Relaxed structures from a DFT study of one W atom on free-standing graphene with a single C vacancy, at 6% biaxial tension

They can include metastable forms and reference structures, such as a clean host or a free molecule. Learned potentials proposed many of the starting structures, and made any amorphous part.

A slab (C71W), relaxed in r2SCAN+rVV10:
72
Lattice="15.6122 0 0 -7.8061 13.5206 0 0 0 14" pbc="T T F"
C 5.244 0.001 6.456
C 7.805 0.002 6.454
C 10.366 0.001 6.455
C 2.634 1.522 6.506
C 5.223 1.506 6.461
C 7.805 1.505 6.456
C 10.386 1.506 6.461
C 12.976 1.522 6.505
C 3.919 2.264 6.471
C 6.511 2.258 6.458
C 9.098 2.258 6.458
C 11.69 2.264 6.471
C -1.336 2.35 6.51
C 1.333 2.35 6.51
C -1.331 3.817 6.462
C 1.328 3.817 6.463
C 3.916 3.772 6.461
C 6.509 3.759 6.459
C 9.101 3.759 6.459
C 11.694 3.772 6.46
C 2.622 4.542 6.455
C 5.21 4.511 6.458
C 7.805 4.507 6.459
C 10.399 4.511 6.458
C 12.988 4.543 6.455
C -0.001 4.552 6.46
C -2.612 6.026 6.453
C -0.001 6.029 6.453
C 2.609 6.026 6.453
C 5.205 6.008 6.456
C 7.805 6.003 6.459
C 10.405 6.008 6.456
C -1.306 6.773 6.452
C 1.303 6.773 6.452
C 3.903 6.76 6.454
C 6.504 6.752 6.458
C 9.106 6.752 6.458
C 11.707 6.76 6.454
C -3.894 8.247 6.453
C 3.891 8.247 6.453
C 6.497 8.243 6.461
C 9.113 8.243 6.461
C -1.3 8.264 6.452
C 1.298 8.264 6.452
C -2.594 9.005 6.453
C -0.001 9.014 6.452
C 2.591 9.005 6.452
C 5.183 8.978 6.456
C 7.805 8.993 6.471
C 10.427 8.978 6.456
C -5.166 10.461 6.463
C -2.586 10.506 6.454
C -0.001 10.513 6.452
C 2.584 10.506 6.454
C 5.164 10.461 6.463
C 7.805 10.478 6.506
C -6.44 11.19 6.512
C -3.866 11.245 6.461
C 3.863 11.245 6.461
C 6.437 11.19 6.51
C -1.29 11.264 6.453
C 1.287 11.264 6.452
C -3.837 12.763 6.463
C -1.283 12.768 6.453
C 1.281 12.768 6.453
C 3.835 12.763 6.463
C -5.105 13.501 6.512
C 5.102 13.502 6.51
C -0.002 1.726 6.646
C -6.313 12.658 6.649
C 6.311 12.658 6.646
W 15.61 0.001 7.548
